Crystal record: Ca3NiN2O (P4/mmm)

Ca3NiN2O was built from Ba3NiN2O (P4/mmm; itself a constructed crystal) by replacing Ba by Ca.

Method
r2SCAN: meta-GGA DFT (VASP), gave the structure
HSE06: hybrid DFT (VASP), at the r2SCAN geometry
PBEsol: plane-wave DFT (VASP), relaxed for itself

Computing times, on virtual CPUs of a shared Intel Xeon server
Method | k-points | One run
r2SCAN (VASP) | 11×11×5 | not given
r2SCAN (GPAW) | 11×11×5 | 51 min on 8 CPUs
PBEsol (VASP) | 11×11×5 | not given
HSE06 (VASP) | 10×10×6 | not given
One run is the wall time to compute the 7-atom cell from scratch, at fixed geometry with those k-points, plus any analysis of its bands, orbitals and charges, which differs between methods. HSE06 (VASP) takes its exact exchange from every second k-point along each axis.

The density of states is a broadened average over interpolated bands, and can be 20% or more from the value at the Fermi level itself. Bulk Ca3NiN2O was computed with parallel spins. At its relaxed geometry under PBEsol, one antiparallel start ends about 70 meV per magnetic atom lower, so the moment, gap and stability given are not the ground state's. That test may not hold for r2SCAN, which finds much larger moments.

Properties
Property | Method and value
Band gap (eV) | r2SCAN gives 0.41, HSE06 gives 1.95, PBEsol gives 0.00
Formation energy (eV/atom) | r2SCAN gives −1.533, PBEsol gives −1.397
Spin moment per atom (μB) | r2SCAN gives 0.29, HSE06 gives 0.29, PBEsol gives 0.25
Volume per atom (Å³) | r2SCAN gives 14.95, PBEsol gives 14.53
Density of states at E_F (states/eV per atom) | PBEsol gives 0.28

In r2SCAN the valence edge is mainly N p and Ni d; the conduction edge is mainly Ni d. PBEsol+DMFT in the program w2dynamics has no result, as its Monte Carlo chains stayed in different states.

Stability
At 0 K, the machine-learned potential SevenNet-l3i5 finds no imaginary vibration in a supercell of 28 atoms.

Structure
The crystal is tetragonal (P4/mmm). Its primitive cell in POSCAR format:
Ca3NiN2O
1.0
3.5171 0 0
0 3.5171 0
0 0 8.4575
N O Ni Ca
2 1 1 3
Direct
0 0 0.293
0 0 0.707
0.5 0.5 0
0 0 0.5
0 0 0
0.5 0.5 0.2794
0.5 0.5 0.7206